Relaxed point defects in In2Sc4O9 (P-3c1)

Each is one defect in a periodic cell, named by the atoms that it adds and removes. Nearby atoms may have rearranged, and its site needn't be the most stable one. Unless it was free, the lattice is the bulk crystal's, which may come from another functional.

In in place of one O atom (In17O71Sc32, charge +3), loosely relaxed in r2SCAN:
120
Lattice="10.7772 0 0 5.3886 9.3333 0 0 0 14.3528" pbc="T T T"
In 5.37 3.135 0.387
In 13.391 7.738 0.398
In 8.064 7.784 0.372
In 10.796 3.266 0.457
O 6.067 7.831 1.147
O 3.482 0.215 1.221
O 6.508 1.526 1.208
O 3.415 2.974 1.216
O 8.869 2.951 1.245
O 6.226 4.904 1.22
O 11.65 4.957 1.225
O 3.797 6.204 1.225
O 9.158 6.179 1.2
O 11.479 7.662 1.219
O 0.969 1.485 1.253
O 8.984 0.051 1.382
Sc 5.37 0.027 2.097
Sc 8.082 4.682 2.109
Sc 13.478 4.697 2.122
Sc 5.408 9.289 2.522
Sc 5.377 6.191 2.743
Sc 10.769 6.261 2.748
Sc 2.719 1.586 2.754
Sc 8.067 1.569 2.752
O 6.999 0.004 3.581
O 4.578 1.426 3.57
O 7.265 3.282 3.575
O 12.639 3.282 3.565
O 4.311 4.674 3.578
O 9.703 4.67 3.565
O 7.275 6.102 3.559
O 12.669 6.096 3.583
O 9.948 7.964 3.577
O 1.649 0.072 3.726
O 9.917 1.383 3.719
O 4.653 7.868 3.753
Sc 5.391 3.121 4.463
Sc 10.767 3.132 4.476
Sc 8.097 7.784 4.495
Sc 13.462 7.785 4.484
Sc 5.387 0.007 5.083
Sc 8.084 4.676 5.079
Sc 13.462 4.677 5.091
Sc 10.78 0.015 5.304
O 6.142 1.713 5.941
O 3.786 3.169 5.94
O 6.228 4.477 5.932
O 11.606 4.5 5.935
O 8.857 6.372 5.937
O 11.862 7.825 5.941
O 11.557 1.736 6.002
O 9.168 3.183 5.953
O 14.211 6.364 5.961
O 6.496 7.817 6.013
O 8.944 9.141 5.97
O 14.291 9.154 6.008
In 2.732 1.566 6.81
In 8.058 1.59 6.803
In 5.374 6.198 6.784
In 10.774 6.235 6.808
In 5.394 3.113 7.53
In 10.792 3.158 7.53
In 13.437 7.775 7.544
In 8.096 7.749 7.554
O 1.881 0.199 8.36
O 7.231 0.196 8.408
O 4.302 1.537 8.431
O 9.669 1.557 8.355
O 1.931 2.974 8.418
O 7.309 2.958 8.426
O 4.546 4.838 8.409
O 9.943 4.865 8.42
O 7 6.124 8.374
O 12.378 6.174 8.414
O 4.615 7.602 8.352
O 10.015 7.637 8.423
Sc 10.76 0.018 8.981
Sc 5.386 0.016 9.272
Sc 2.697 4.661 9.268
Sc 8.089 4.652 9.264
Sc 5.39 6.164 9.834
Sc 8.073 1.547 9.877
Sc 2.698 1.558 9.877
Sc 10.792 6.242 9.865
O 6.366 7.871 10.544
O 14.559 9.246 10.63
O 11.523 1.421 10.678
O 3.767 0.019 10.788
O 6.215 1.401 10.794
O 8.894 3.218 10.821
O 3.468 3.259 10.799
O 6.475 4.665 10.768
O 11.859 4.688 10.772
O 8.934 6.032 10.787
O 3.52 6.062 10.797
O 11.575 7.938 10.783
Sc 10.815 3.192 11.549
Sc 5.373 3.119 11.615
Sc 8.192 7.722 11.599
Sc 13.434 7.763 11.618
Sc 5.495 9.124 11.712
Sc 5.404 0.029 12.259
Sc 2.697 4.664 12.269
Sc 8.064 4.668 12.254
O 4.641 1.717 13.136
O 12.287 3.097 13.135
O 6.954 3.203 13.139
O 9.935 4.42 13.137
O 4.527 4.477 13.14
O 7.306 6.409 13.105
O 12.698 6.377 13.129
O 9.654 7.862 13.131
O 15.159 7.884 13.087
O 7.088 9.21 13.129
O 12.651 9.132 13.153
In 8.031 1.63 13.948
In 2.733 1.579 13.98
In 5.382 6.209 13.988
In 10.74 6.253 13.975
In 10.508 0.354 14.213

In in place of one O atom (In17O71Sc32, charge +5), loosely relaxed in r2SCAN:
120
Lattice="10.7772 0 0 5.3886 9.3333 0 0 0 14.3528" pbc="T T T"
In 5.401 9.254 0.012
In 5.312 3.15 0.413
In 8.167 7.728 0.398
In 13.37 7.725 0.379
In 10.81 3.282 0.468
O 9.015 0.164 1.132
O 3.449 0.217 1.214
O 0.893 1.456 1.15
O 8.861 2.902 1.166
O 3.361 2.976 1.208
O 6.214 4.886 1.236
O 11.681 4.973 1.196
O 9.2 6.112 1.186
O 3.825 6.241 1.202
O 11.464 7.677 1.191
O 6.171 7.763 1.247
O 6.424 1.564 1.313
Sc 5.332 0.002 2.126
Sc 8.079 4.67 2.112
Sc 13.486 4.722 2.13
Sc 10.773 0.024 2.61
Sc 10.772 6.245 2.744
Sc 2.729 1.605 2.764
Sc 8.019 1.594 2.819
Sc 5.39 6.2 2.764
O 12.622 3.289 3.543
O 9.7 4.649 3.536
O 7.29 6.098 3.547
O 4.558 1.422 3.584
O 7.264 3.289 3.578
O 4.308 4.675 3.568
O 12.669 6.098 3.57
O 9.94 7.955 3.567
O 12.395 9.327 3.56
O 1.625 0.105 3.73
O 9.878 1.401 3.734
O 4.618 7.901 3.723
Sc 5.376 3.128 4.479
Sc 10.768 3.15 4.496
Sc 8.091 7.789 4.498
Sc 13.446 7.779 4.5
Sc 5.376 0.009 5.102
Sc 8.081 4.685 5.092
Sc 13.459 4.683 5.095
Sc 10.77 0.019 5.365
O 6.141 1.716 5.936
O 3.783 3.177 5.941
O 6.225 4.479 5.93
O 11.602 4.508 5.931
O 8.855 6.383 5.928
O 11.855 7.829 5.94
O 11.552 1.744 6.008
O 9.165 3.194 5.956
O 14.211 6.369 5.954
O 6.487 7.809 6.004
O 8.932 9.144 5.965
O 14.278 9.16 6.015
In 2.73 1.574 6.809
In 8.053 1.603 6.809
In 5.369 6.193 6.79
In 10.768 6.24 6.805
In 5.394 3.116 7.534
In 10.79 3.168 7.534
In 13.432 7.781 7.546
In 8.092 7.753 7.554
O 1.877 0.205 8.354
O 7.231 0.202 8.411
O 4.295 1.545 8.43
O 9.662 1.57 8.355
O 1.927 2.983 8.426
O 7.303 2.964 8.435
O 4.555 4.842 8.415
O 9.944 4.87 8.43
O 7.004 6.129 8.381
O 12.378 6.181 8.407
O 4.611 7.605 8.353
O 10.01 7.647 8.422
Sc 10.752 0.027 8.949
Sc 5.384 0.028 9.254
Sc 2.702 4.671 9.251
Sc 8.089 4.655 9.265
Sc 5.398 6.162 9.83
Sc 10.792 6.265 9.844
Sc 2.701 1.564 9.869
Sc 8.062 1.554 9.873
O 6.375 7.887 10.537
O 14.569 9.268 10.641
O 11.517 1.445 10.678
O 3.766 0.019 10.803
O 6.202 1.405 10.79
O 8.889 3.205 10.843
O 3.463 3.262 10.811
O 6.479 4.673 10.796
O 11.886 4.742 10.766
O 8.95 6.013 10.806
O 3.541 6.068 10.811
O 11.584 7.951 10.781
Sc 10.832 3.251 11.47
Sc 5.375 3.114 11.611
Sc 8.209 7.701 11.585
Sc 13.44 7.767 11.573
Sc 5.516 9.144 11.664
Sc 5.405 0.028 12.232
Sc 2.695 4.667 12.25
Sc 8.067 4.645 12.263
O 12.234 3.049 13.105
O 9.948 4.381 13.127
O 4.505 4.453 13.149
O 7.316 6.422 13.13
O 12.718 6.404 13.108
O 9.665 7.85 13.125
O 15.221 7.913 13.075
O 7.079 9.241 13.101
O 12.717 9.179 13.127
O 4.668 1.703 13.161
O 6.952 3.195 13.169
In 10.762 6.228 13.941
In 2.747 1.597 13.959
In 5.405 6.133 13.979
In 7.842 1.593 14.113

In in place of one O atom (In17O71Sc32, charge -1), loosely relaxed in r2SCAN:
120
Lattice="10.7772 0 0 5.3886 9.3333 0 0 0 14.3528" pbc="T T T"
In 8.091 7.806 0.315
In 13.489 7.838 0.329
In 5.285 3.141 0.384
In 10.646 3.44 0.68
O 3.632 0.176 1.163
O 6.44 1.532 1.176
O 3.374 2.985 1.221
O 9.19 6.205 1.212
O 11.575 7.7 1.229
O 9.07 0.14 1.315
O 1.274 1.18 1.324
O 6.134 4.856 1.29
O 11.703 5.098 1.259
O 3.773 6.248 1.266
O 6.203 7.573 1.273
O 8.597 3.11 1.381
Sc 5.415 0.035 2.08
Sc 13.492 4.708 2.12
Sc 8.009 4.771 2.149
Sc 5.479 9.232 2.278
Sc 2.703 1.538 2.72
Sc 8.095 1.624 2.661
Sc 10.784 6.296 2.746
Sc 5.358 6.208 2.766
O 7.027 0.021 3.587
O 4.6 1.415 3.59
O 9.97 1.401 3.633
O 12.636 3.277 3.564
O 4.292 4.662 3.609
O 9.715 4.718 3.6
O 12.664 6.094 3.629
O 9.955 7.966 3.599
O 1.65 0.021 3.73
O 7.26 3.28 3.676
O 7.223 6.088 3.673
O 4.628 7.896 3.705
Sc 10.763 3.125 4.436
Sc 5.389 3.109 4.465
Sc 8.094 7.782 4.498
Sc 13.474 7.809 4.455
Sc 5.396 0.015 5.058
Sc 8.075 4.655 5.102
Sc 13.457 4.673 5.083
Sc 10.783 0.026 5.168
O 3.776 3.159 5.947
O 11.607 4.489 5.938
O 11.873 7.836 5.94
O 6.138 1.701 5.966
O 11.553 1.732 5.965
O 9.176 3.154 5.957
O 6.222 4.465 5.965
O 8.85 6.37 5.955
O 14.22 6.367 5.951
O 6.492 7.842 6.003
O 8.954 9.136 5.971
O 14.304 9.154 5.978
In 2.716 1.55 6.799
In 8.067 1.564 6.816
In 5.385 6.218 6.766
In 10.778 6.236 6.787
In 5.391 3.108 7.54
In 10.784 3.129 7.521
In 13.463 7.774 7.534
In 8.086 7.755 7.56
O 6.999 6.116 8.341
O 4.633 7.618 8.345
O 1.877 0.2 8.363
O 7.256 0.183 8.409
O 4.3 1.521 8.401
O 9.681 1.529 8.373
O 7.316 2.931 8.416
O 1.928 2.952 8.383
O 4.54 4.854 8.354
O 9.932 4.858 8.37
O 12.371 6.17 8.365
O 10.018 7.633 8.387
Sc 10.781 0.014 9.122
Sc 5.395 0.004 9.249
Sc 2.694 4.655 9.226
Sc 8.088 4.635 9.256
Sc 5.384 6.174 9.821
Sc 8.111 1.533 9.927
Sc 2.679 1.564 9.893
Sc 10.78 6.205 9.856
O 6.359 7.843 10.544
O 3.783 0.005 10.701
O 11.545 1.344 10.698
O 3.529 3.286 10.672
O 11.838 4.636 10.688
O 6.465 4.659 10.694
O 8.912 6.022 10.709
O 14.266 6.072 10.685
O 11.562 7.922 10.699
O 14.582 9.231 10.677
O 6.226 1.416 10.791
O 8.907 3.227 10.784
Sc 10.861 3.135 11.647
Sc 5.355 3.152 11.605
Sc 8.181 7.735 11.559
Sc 13.409 7.753 11.601
Sc 5.507 9.009 11.957
Sc 5.337 0.017 12.226
Sc 8.104 4.688 12.233
Sc 13.478 4.685 12.201
O 12.495 3.112 12.913
O 15.089 7.743 13.048
O 7.363 9.075 12.991
O 4.605 1.722 13.106
O 6.767 3.441 13.12
O 4.458 4.522 13.14
O 9.97 4.55 13.055
O 12.724 6.343 13.094
O 7.299 6.385 13.077
O 9.695 7.794 13.055
O 12.491 8.975 13.085
In 7.771 1.694 13.698
In 10.268 1.133 14.003
In 2.622 1.553 13.966
In 5.399 6.196 14.026
In 10.816 6.307 13.961

In in place of one O atom (In17O71Sc32, charge +2, atomic moments summing to 0.8 μB), loosely relaxed in r2SCAN:
120
Lattice="10.7772 0 0 5.3886 9.3333 0 0 0 14.3528" pbc="T T T"
In 8.076 7.784 0.348
In 5.357 3.136 0.389
In 13.403 7.756 0.382
In 10.783 3.257 0.458
O 3.493 0.213 1.224
O 6.514 1.528 1.189
O 3.412 2.974 1.218
O 6.22 4.899 1.236
O 11.645 4.945 1.237
O 3.791 6.211 1.239
O 9.163 6.187 1.21
O 11.497 7.659 1.23
O 6.094 7.802 1.172
O 0.991 1.505 1.309
O 8.889 2.983 1.304
O 9.016 0.036 1.403
Sc 5.383 0.033 2.086
Sc 8.083 4.688 2.118
Sc 13.478 4.699 2.121
Sc 5.427 9.277 2.517
Sc 8.083 1.573 2.711
Sc 5.381 6.192 2.744
Sc 10.771 6.266 2.75
Sc 2.717 1.587 2.751
O 7.006 0.006 3.576
O 4.588 1.428 3.569
O 7.271 3.278 3.584
O 12.646 3.285 3.578
O 4.313 4.671 3.582
O 9.708 4.688 3.591
O 7.272 6.1 3.58
O 12.67 6.096 3.589
O 9.951 7.967 3.581
O 1.66 0.071 3.738
O 9.925 1.376 3.724
O 4.66 7.866 3.763
Sc 5.399 3.119 4.461
Sc 10.767 3.13 4.473
Sc 8.101 7.783 4.498
Sc 13.466 7.79 4.479
Sc 5.392 0.01 5.073
Sc 8.086 4.675 5.083
Sc 13.463 4.675 5.09
Sc 10.78 0.019 5.3
O 6.144 1.712 5.944
O 3.788 3.166 5.941
O 6.228 4.477 5.937
O 11.61 4.496 5.94
O 8.855 6.373 5.944
O 11.864 7.827 5.938
O 11.559 1.738 6.002
O 9.17 3.18 5.958
O 14.213 6.364 5.961
O 6.497 7.82 6.016
O 8.95 9.143 5.972
O 14.291 9.152 6.008
In 2.732 1.565 6.812
In 8.061 1.587 6.808
In 5.375 6.202 6.787
In 10.775 6.234 6.804
In 5.393 3.114 7.531
In 10.79 3.153 7.535
In 13.436 7.773 7.544
In 8.094 7.753 7.557
O 1.873 0.199 8.362
O 7.235 0.197 8.407
O 4.3 1.538 8.429
O 9.674 1.547 8.361
O 1.93 2.971 8.416
O 7.309 2.955 8.422
O 4.539 4.839 8.404
O 9.937 4.867 8.408
O 6.995 6.128 8.368
O 12.374 6.17 8.407
O 4.612 7.606 8.353
O 10.017 7.638 8.413
Sc 10.759 0.008 9.024
Sc 5.387 0.014 9.27
Sc 2.692 4.662 9.27
Sc 8.085 4.654 9.261
Sc 5.384 6.172 9.839
Sc 8.075 1.546 9.887
Sc 2.693 1.556 9.88
Sc 10.78 6.238 9.867
O 6.358 7.863 10.552
O 14.558 9.247 10.642
O 11.524 1.422 10.691
O 6.464 4.664 10.746
O 3.776 0.014 10.757
O 6.216 1.41 10.797
O 8.894 3.232 10.797
O 3.455 3.256 10.792
O 11.838 4.674 10.765
O 8.926 6.031 10.772
O 3.507 6.053 10.78
O 11.575 7.935 10.758
Sc 5.359 3.131 11.619
Sc 10.799 3.181 11.567
Sc 8.179 7.745 11.601
Sc 13.429 7.759 11.621
Sc 5.5 9.134 11.759
Sc 8.061 4.685 12.243
Sc 5.392 0.016 12.253
Sc 13.459 4.662 12.266
O 4.635 1.714 13.13
O 12.29 3.107 13.146
O 6.866 3.306 13.135
O 9.929 4.423 13.139
O 4.485 4.49 13.15
O 7.3 6.395 13.104
O 12.696 6.354 13.13
O 9.687 7.82 13.113
O 15.13 7.848 13.08
O 7.259 9.146 13.058
O 12.602 9.075 13.139
In 7.998 1.685 13.815
In 2.72 1.562 13.971
In 5.379 6.207 13.994
In 10.755 6.242 13.985
In 10.48 0.41 14.215

In in place of one O atom (In17O71Sc32, charge +4, atomic moments summing to 0.6 μB), loosely relaxed in r2SCAN:
120
Lattice="10.7772 0 0 5.3886 9.3333 0 0 0 14.3528" pbc="T T T"
In 5.348 3.146 0.395
In 13.375 7.722 0.39
In 8.105 7.76 0.38
In 10.809 3.266 0.452
O 3.465 0.215 1.218
O 0.939 1.478 1.216
O 8.872 2.919 1.201
O 3.394 2.976 1.211
O 6.222 4.904 1.224
O 11.66 4.962 1.209
O 3.808 6.218 1.214
O 9.172 6.152 1.191
O 11.467 7.668 1.206
O 6.093 7.829 1.167
O 8.977 0.112 1.27
O 6.465 1.547 1.264
Sc 5.348 0.015 2.112
Sc 8.082 4.676 2.106
Sc 13.478 4.706 2.125
Sc 5.393 9.32 2.572
Sc 10.769 6.254 2.745
Sc 2.721 1.595 2.756
Sc 8.039 1.579 2.793
Sc 5.379 6.193 2.75
O 9.7 4.658 3.547
O 7.281 6.104 3.545
O 4.566 1.423 3.578
O 7.263 3.287 3.572
O 12.632 3.285 3.555
O 4.31 4.675 3.572
O 12.667 6.097 3.576
O 9.944 7.96 3.573
O 12.391 9.331 3.574
O 1.635 0.085 3.726
O 9.896 1.389 3.729
O 4.633 7.883 3.737
Sc 5.382 3.124 4.47
Sc 10.767 3.141 4.485
Sc 8.094 7.786 4.496
Sc 13.452 7.779 4.496
Sc 5.381 0.007 5.094
Sc 8.082 4.68 5.083
Sc 13.46 4.679 5.093
Sc 10.774 0.018 5.339
O 6.142 1.715 5.937
O 3.786 3.174 5.941
O 6.227 4.479 5.929
O 11.603 4.503 5.932
O 8.855 6.377 5.932
O 11.858 7.827 5.943
O 11.555 1.741 6.005
O 9.166 3.189 5.953
O 14.21 6.365 5.959
O 6.49 7.812 6.009
O 8.938 9.142 5.968
O 14.284 9.156 6.013
In 2.732 1.571 6.809
In 8.056 1.597 6.806
In 5.371 6.195 6.788
In 10.771 6.237 6.808
In 5.395 3.115 7.532
In 10.792 3.163 7.533
In 13.434 7.778 7.549
In 8.095 7.751 7.555
O 1.882 0.202 8.356
O 7.231 0.201 8.409
O 4.3 1.541 8.43
O 9.667 1.563 8.353
O 1.932 2.979 8.42
O 7.307 2.962 8.43
O 4.552 4.84 8.414
O 9.944 4.868 8.425
O 7.002 6.129 8.38
O 12.378 6.177 8.412
O 4.613 7.603 8.353
O 10.014 7.642 8.424
Sc 10.759 0.02 8.961
Sc 5.386 0.022 9.265
Sc 2.701 4.667 9.261
Sc 8.09 4.655 9.267
Sc 5.396 6.165 9.835
Sc 2.703 1.562 9.872
Sc 8.069 1.552 9.875
Sc 10.791 6.253 9.858
O 6.365 7.885 10.545
O 14.562 9.256 10.629
O 11.522 1.438 10.67
O 3.769 0.02 10.796
O 6.211 1.401 10.792
O 8.893 3.215 10.828
O 3.469 3.26 10.805
O 6.478 4.668 10.784
O 11.873 4.712 10.769
O 8.942 6.024 10.798
O 3.531 6.065 10.804
O 11.582 7.944 10.784
Sc 10.823 3.22 11.512
Sc 5.379 3.114 11.614
Sc 8.197 7.714 11.593
Sc 13.441 7.764 11.596
Sc 5.498 9.152 11.684
Sc 5.408 0.027 12.246
Sc 2.698 4.663 12.26
Sc 8.066 4.654 12.26
O 4.658 1.71 13.146
O 12.269 3.072 13.12
O 9.944 4.398 13.132
O 4.522 4.467 13.142
O 7.312 6.412 13.116
O 12.704 6.388 13.119
O 9.659 7.858 13.128
O 15.187 7.895 13.078
O 7.09 9.221 13.116
O 12.691 9.156 13.147
O 6.963 3.188 13.156
In 2.747 1.587 13.969
In 5.391 6.179 13.98
In 10.745 6.241 13.959
In 7.948 1.599 14.054
In 10.655 0.13 14.289

In in place of one Sc atom (In17O72Sc31, charge -2), loosely relaxed in r2SCAN:
120
Lattice="10.7772 0 0 5.3886 9.3333 0 0 0 14.3528" pbc="T T T"
In 5.389 3.11 0.372
In 10.769 3.123 0.36
In 8.103 7.781 0.361
In 13.465 7.758 0.364
O 3.553 0.197 1.242
O 8.827 0.195 1.219
O 1.147 1.593 1.22
O 8.836 2.978 1.239
O 11.629 4.875 1.229
O 3.786 6.157 1.243
O 9.184 6.156 1.23
O 6.197 7.544 1.218
O 11.511 7.633 1.226
O 6.463 1.515 1.253
O 3.47 2.984 1.253
O 6.239 4.837 1.253
In 0.001 0 2.008
Sc 8.083 4.671 2.101
Sc 13.465 4.661 2.104
Sc 10.787 9.332 2.103
Sc 2.707 1.562 2.731
Sc 8.073 1.562 2.731
Sc 5.389 6.208 2.731
Sc 10.776 6.222 2.72
O 1.657 0.023 3.643
O 7.014 0.001 3.61
O 4.588 1.405 3.604
O 1.885 3.259 3.613
O 7.269 3.268 3.6
O 4.315 4.658 3.604
O 9.705 4.673 3.603
O 7.273 6.072 3.611
O 12.654 6.067 3.606
O 4.584 7.887 3.643
O 9.975 7.922 3.605
O 9.928 1.422 3.65
Sc 5.39 3.109 4.455
Sc 10.774 3.114 4.462
Sc 8.089 7.778 4.462
Sc 13.47 7.773 4.46
Sc 0 0.001 5.064
Sc 5.396 0.002 5.077
Sc 2.693 4.662 5.079
Sc 8.079 4.669 5.079
O 6.156 1.7 5.952
O 11.528 1.698 5.963
O 3.787 3.154 5.951
O 9.172 3.176 5.967
O 6.229 4.476 5.952
O 11.622 4.472 5.958
O 8.842 6.363 5.952
O 14.219 6.355 5.965
O 6.486 7.836 5.962
O 11.871 7.827 5.952
O 8.944 9.133 5.966
O 14.321 9.135 5.964
In 2.691 1.548 6.802
In 8.092 1.555 6.805
In 5.387 6.23 6.801
In 10.778 6.224 6.807
In 5.39 3.111 7.537
In 10.779 3.112 7.544
In 8.083 7.777 7.544
In 13.471 7.777 7.543
O 1.853 0.194 8.407
O 7.243 0.195 8.402
O 4.297 1.509 8.402
O 9.686 1.51 8.408
O 1.935 2.966 8.403
O 7.322 2.966 8.402
O 4.548 4.859 8.4
O 9.936 4.859 8.403
O 6.991 6.173 8.404
O 12.379 6.174 8.405
O 4.63 7.633 8.408
O 10.017 7.632 8.406
Sc 0.002 0 9.269
Sc 5.39 -0.001 9.264
Sc 2.696 4.667 9.265
Sc 8.085 4.665 9.264
Sc 2.699 1.557 9.894
Sc 8.084 1.557 9.895
Sc 5.39 6.221 9.893
Sc 10.78 6.224 9.893
O 6.195 1.407 10.744
O 11.587 1.404 10.749
O 3.512 3.266 10.742
O 8.9 3.264 10.742
O 6.463 4.66 10.745
O 11.851 4.665 10.743
O 8.893 6.069 10.745
O 14.279 6.076 10.743
O 6.2 7.931 10.745
O 11.59 7.931 10.74
O 9.154 9.327 10.743
O 14.546 9.332 10.748
Sc 5.392 3.109 11.628
Sc 10.786 3.11 11.623
Sc 8.08 7.772 11.621
Sc 13.471 7.783 11.623
Sc 5.384 -0.001 12.241
Sc 2.701 4.67 12.24
Sc 8.086 4.661 12.243
Sc 0.001 0 12.253
O 4.633 1.697 13.104
O 10.018 1.699 13.105
O 6.995 3.158 13.102
O 12.382 3.176 13.083
O 4.549 4.476 13.102
O 9.936 4.478 13.103
O 7.336 6.353 13.087
O 12.71 6.361 13.102
O 9.688 7.819 13.098
O 15.076 7.823 13.1
O 7.242 9.139 13.101
O 12.614 9.132 13.084
In 8.073 1.545 13.988
In 2.694 1.569 13.987
In 5.402 6.219 13.99
In 10.779 6.221 13.984

In in place of one Sc atom (In17O72Sc31, charge -1, atomic moments summing to 0.8 μB), loosely relaxed in r2SCAN:
120
Lattice="10.7772 0 0 5.3886 9.3333 0 0 0 14.3528" pbc="T T T"
In 5.39 3.11 0.364
In 10.77 3.123 0.352
In 8.102 7.78 0.353
In 13.465 7.761 0.353
O 3.543 0.191 1.237
O 8.845 0.186 1.22
O 6.468 1.516 1.243
O 1.13 1.58 1.22
O 3.47 2.978 1.242
O 8.843 2.971 1.235
O 6.234 4.84 1.243
O 11.625 4.868 1.225
O 3.786 6.169 1.237
O 9.181 6.165 1.226
O 6.194 7.565 1.219
O 11.524 7.633 1.224
In 0.001 0 2.034
Sc 8.084 4.67 2.099
Sc 13.467 4.663 2.1
Sc 10.784 9.331 2.1
Sc 2.707 1.563 2.73
Sc 8.072 1.561 2.73
Sc 5.39 6.208 2.73
Sc 10.778 6.222 2.721
O 1.649 0.017 3.627
O 7.01 0.001 3.602
O 4.586 1.405 3.597
O 9.939 1.418 3.632
O 1.887 3.262 3.604
O 7.27 3.267 3.595
O 4.315 4.66 3.597
O 9.705 4.671 3.596
O 7.273 6.069 3.602
O 12.657 6.067 3.597
O 4.582 7.897 3.627
O 9.973 7.925 3.597
Sc 5.389 3.11 4.456
Sc 10.777 3.114 4.458
Sc 8.088 7.776 4.458
Sc 13.469 7.774 4.457
Sc 0 0 5.072
Sc 5.392 0.001 5.077
Sc 2.694 4.664 5.078
Sc 8.082 4.668 5.077
O 3.786 3.152 5.95
O 6.228 4.479 5.95
O 6.157 1.701 5.95
O 11.537 1.699 5.958
O 9.172 3.166 5.96
O 11.619 4.477 5.953
O 8.847 6.365 5.951
O 14.228 6.36 5.958
O 6.483 7.826 5.958
O 11.869 7.823 5.951
O 8.935 9.139 5.959
O 14.315 9.141 5.958
In 2.693 1.551 6.811
In 8.09 1.555 6.811
In 5.387 6.227 6.81
In 10.779 6.223 6.814
In 5.389 3.111 7.534
In 10.78 3.11 7.537
In 8.083 7.778 7.538
In 13.473 7.777 7.537
O 1.856 0.189 8.408
O 7.245 0.19 8.403
O 4.299 1.512 8.403
O 9.687 1.513 8.408
O 1.932 2.965 8.404
O 7.319 2.965 8.402
O 4.551 4.855 8.402
O 9.94 4.855 8.404
O 6.992 6.177 8.404
O 12.38 6.179 8.406
O 4.626 7.632 8.408
O 10.013 7.631 8.405
Sc 0.001 0 9.27
Sc 2.696 4.667 9.267
Sc 8.085 4.666 9.267
Sc 10.778 9.332 9.267
Sc 2.698 1.556 9.898
Sc 8.084 1.556 9.898
Sc 5.39 6.221 9.897
Sc 10.779 6.223 9.897
O 11.589 7.932 10.749
O 9.159 0 10.755
O 0.81 1.402 10.755
O 6.195 1.405 10.751
O 3.51 3.266 10.751
O 8.897 3.264 10.75
O 6.464 4.662 10.752
O 11.853 4.666 10.75
O 8.892 6.068 10.751
O 14.28 6.073 10.751
O 6.199 7.931 10.754
O 9.156 9.33 10.751
Sc 5.391 3.11 11.626
Sc 10.785 3.11 11.621
Sc 8.081 7.773 11.62
Sc 13.472 7.783 11.621
Sc 5.385 0 12.244
Sc 2.7 4.669 12.244
Sc 8.085 4.662 12.246
Sc 0.001 0 12.254
O 4.626 1.699 13.111
O 10.014 1.699 13.114
O 6.996 3.153 13.11
O 12.383 3.166 13.094
O 4.553 4.48 13.111
O 9.939 4.48 13.109
O 7.329 6.359 13.097
O 12.707 6.364 13.108
O 9.689 7.817 13.106
O 15.077 7.82 13.111
O 7.244 9.143 13.112
O 12.622 9.139 13.095
In 8.077 1.546 13.993
In 2.693 1.565 13.992
In 5.399 6.221 13.993
In 10.779 6.222 13.988
